Relaxed structures: TiAu9

Films of TiAu9 with (010) faces were cut to different thicknesses. Each has the bulk's composition, and bare surfaces. The in-plane lattice was held at the bulk's, and all atoms relaxed.

The (010) surface of TiAu9 (C2/m), 4.0 Å film, relaxed in r2SCAN:
20
Lattice="9.3315 -0.0356 0 -0.2479 9.1357 0 0 0 15.012" pbc="T T F"
Au 9.195 2.466 5.918
Au -0.111 6.634 5.918
Au 1.704 4.471 6.094
Au 7.379 4.629 6.094
Au 6.99 1 6.19
Au 2.094 8.1 6.19
Au 2.422 1.655 6.723
Au 6.662 7.446 6.723
Ti 0 0 7.007
Au 4.666 -0.018 7.141
Au 4.542 4.55 7.871
Ti -0.124 4.568 8.005
Au 6.786 2.878 8.289
Au 2.298 6.223 8.289
Au 2.218 3.532 8.822
Au 6.866 5.568 8.822
Au 7.503 0.061 8.918
Au 1.58 9.039 8.918
Au 0.013 2.066 9.094
Au 9.071 7.034 9.094

The (010) surface of TiAu9 (C2/m), 4.0 Å film, relaxed in PBEsol:
20
Lattice="9.2081 0.0002 0 -0.2098 9.0781 0 0 0 15.012" pbc="T T F"
Au 9.032 2.635 5.981
Au -0.033 6.444 5.981
Au 6.898 1.027 6.179
Au 1.889 4.389 6.151
Au 7.109 4.689 6.151
Au 2.1 8.051 6.179
Au 2.348 1.643 6.745
Au 6.651 7.436 6.745
Ti 0 0 7.03
Au 4.604 0 7.376
Au 4.499 4.539 7.636
Ti -0.105 4.539 7.982
Au 6.756 2.897 8.267
Au 2.243 6.182 8.267
Au 2.205 3.512 8.833
Au 6.793 5.566 8.833
Au 7.214 0.15 8.861
Au 1.784 8.928 8.861
Au 0.072 1.905 9.031
Au 8.927 7.174 9.031

The (010) surface of TiAu9 (C2/m), 6.0 Å film, relaxed in r2SCAN:
30
Lattice="9.3315 -0.0356 0 -0.2479 9.1357 0 0 0 17.0241" pbc="T T F"
Au 6.541 3.734 6.373
Au 2.542 5.366 6.373
Au 7.491 0.95 6.525
Au 0.871 1.778 6.481
Au 3.585 2.705 6.519
Au 5.498 6.395 6.519
Au 8.212 7.323 6.481
Au 1.593 8.151 6.525
Au 4.666 -0.018 6.602
Ti -0.124 4.568 6.658
Ti 0 0 8.512
Au 2.697 0.83 8.512
Au 5.54 1.939 8.512
Au 8.38 2.739 8.512
Au 1.709 3.705 8.512
Au 4.542 4.55 8.512
Au 7.375 5.395 8.512
Au 0.704 6.362 8.512
Au 3.544 7.162 8.512
Au 6.387 8.27 8.512
Au 4.666 -0.018 10.422
Ti -0.124 4.568 10.366
Au 7.491 0.95 10.499
Au 0.871 1.778 10.543
Au 3.585 2.705 10.506
Au 5.498 6.395 10.506
Au 8.212 7.323 10.543
Au 1.593 8.151 10.499
Au 6.541 3.734 10.651
Au 2.542 5.366 10.651

The (010) surface of TiAu9 (C2/m), 6.0 Å film, relaxed in PBEsol:
30
Lattice="9.2081 0.0002 0 -0.2098 9.0781 0 0 0 17.0241" pbc="T T F"
Au 6.419 3.695 6.444
Au 2.579 5.383 6.444
Au 7.386 0.949 6.549
Au 0.87 1.775 6.522
Au 3.566 2.717 6.519
Au 5.432 6.361 6.519
Au 8.128 7.303 6.522
Au 1.612 8.129 6.549
Au 4.604 0 6.595
Ti -0.105 4.539 6.657
Ti 0 0 8.512
Au 2.695 0.868 8.512
Au 5.474 1.91 8.512
Au 8.271 2.757 8.512
Au 1.708 3.682 8.512
Au 4.499 4.539 8.512
Au 7.291 5.397 8.512
Au 0.727 6.321 8.512
Au 3.524 7.168 8.512
Au 6.304 8.21 8.512
Au 4.604 0 10.429
Ti -0.105 4.539 10.367
Au 7.386 0.949 10.475
Au 0.87 1.775 10.502
Au 3.566 2.717 10.505
Au 5.432 6.361 10.505
Au 8.128 7.303 10.502
Au 1.612 8.129 10.475
Au 6.419 3.695 10.58
Au 2.579 5.383 10.58

The (010) surface of TiAu9 (C2/m), 8.0 Å film, relaxed in r2SCAN:
40
Lattice="9.3315 -0.0356 0 -0.2479 9.1357 0 0 0 19.0361" pbc="T T F"
Au 6.59 3.741 6.397
Au 2.494 5.359 6.397
Au 4.666 -0.018 6.512
Au 7.499 0.936 6.523
Au 0.853 1.841 6.471
Au 3.59 2.748 6.476
Au 5.493 6.353 6.476
Au 8.231 7.259 6.471
Au 1.584 8.164 6.523
Ti -0.124 4.568 6.733
Ti 0 0 8.416
Au 2.74 0.889 8.436
Au 5.52 1.894 8.448
Au 3.563 7.206 8.448
Au 6.343 8.211 8.436
Au 4.542 4.55 8.51
Au 8.379 2.746 8.553
Au 1.747 3.704 8.592
Au 7.337 5.397 8.592
Au 0.705 6.354 8.553
Au 7.461 0.829 10.444
Au 1.623 8.271 10.444
Au 4.666 -0.018 10.526
Au 0.829 1.786 10.483
Au 8.255 7.314 10.483
Au 3.687 2.638 10.588
Au 6.467 3.643 10.6
Ti -0.124 4.568 10.62
Au 2.616 5.457 10.6
Au 5.396 6.462 10.588
Ti 0 0 12.303
Au 1.708 3.596 12.513
Au 4.542 4.55 12.525
Au 7.375 5.504 12.513
Au 2.618 0.791 12.639
Au 5.617 1.785 12.56
Au 8.355 2.691 12.565
Au 0.729 6.409 12.565
Au 3.466 7.315 12.56
Au 6.466 8.309 12.639

The (010) surface of TiAu9 (C2/m), 8.0 Å film, relaxed in PBEsol:
40
Lattice="9.2081 0.0002 0 -0.2098 9.0781 0 0 0 19.0361" pbc="T T F"
Au 4.604 0 6.535
Au 7.39 0.934 6.541
Au 0.855 1.819 6.515
Au 3.569 2.742 6.504
Au 6.446 3.694 6.477
Au 2.553 5.384 6.477
Au 5.429 6.336 6.504
Au 8.144 7.259 6.515
Au 1.608 8.144 6.541
Ti -0.105 4.539 6.73
Ti 0 0 8.433
Au 2.713 0.901 8.472
Au 5.467 1.871 8.477
Au 8.271 2.748 8.546
Au 4.499 4.539 8.525
Au 0.727 6.33 8.546
Au 3.531 7.208 8.477
Au 6.286 8.177 8.472
Au 1.727 3.681 8.568
Au 7.271 5.397 8.568
Au 4.604 0 10.511
Au 7.376 0.858 10.468
Au 0.832 1.791 10.49
Au 8.167 7.287 10.49
Au 1.622 8.22 10.468
Au 3.636 2.668 10.559
Au 6.391 3.638 10.564
Ti -0.105 4.539 10.603
Au 2.608 5.44 10.564
Au 5.362 6.41 10.559
Ti 0 0 12.306
Au 5.534 1.797 12.532
Au 8.249 2.72 12.521
Au 1.713 3.605 12.495
Au 4.499 4.539 12.501
Au 7.285 5.473 12.495
Au 0.75 6.358 12.521
Au 3.464 7.281 12.532
Au 2.658 0.845 12.559
Au 6.341 8.233 12.559
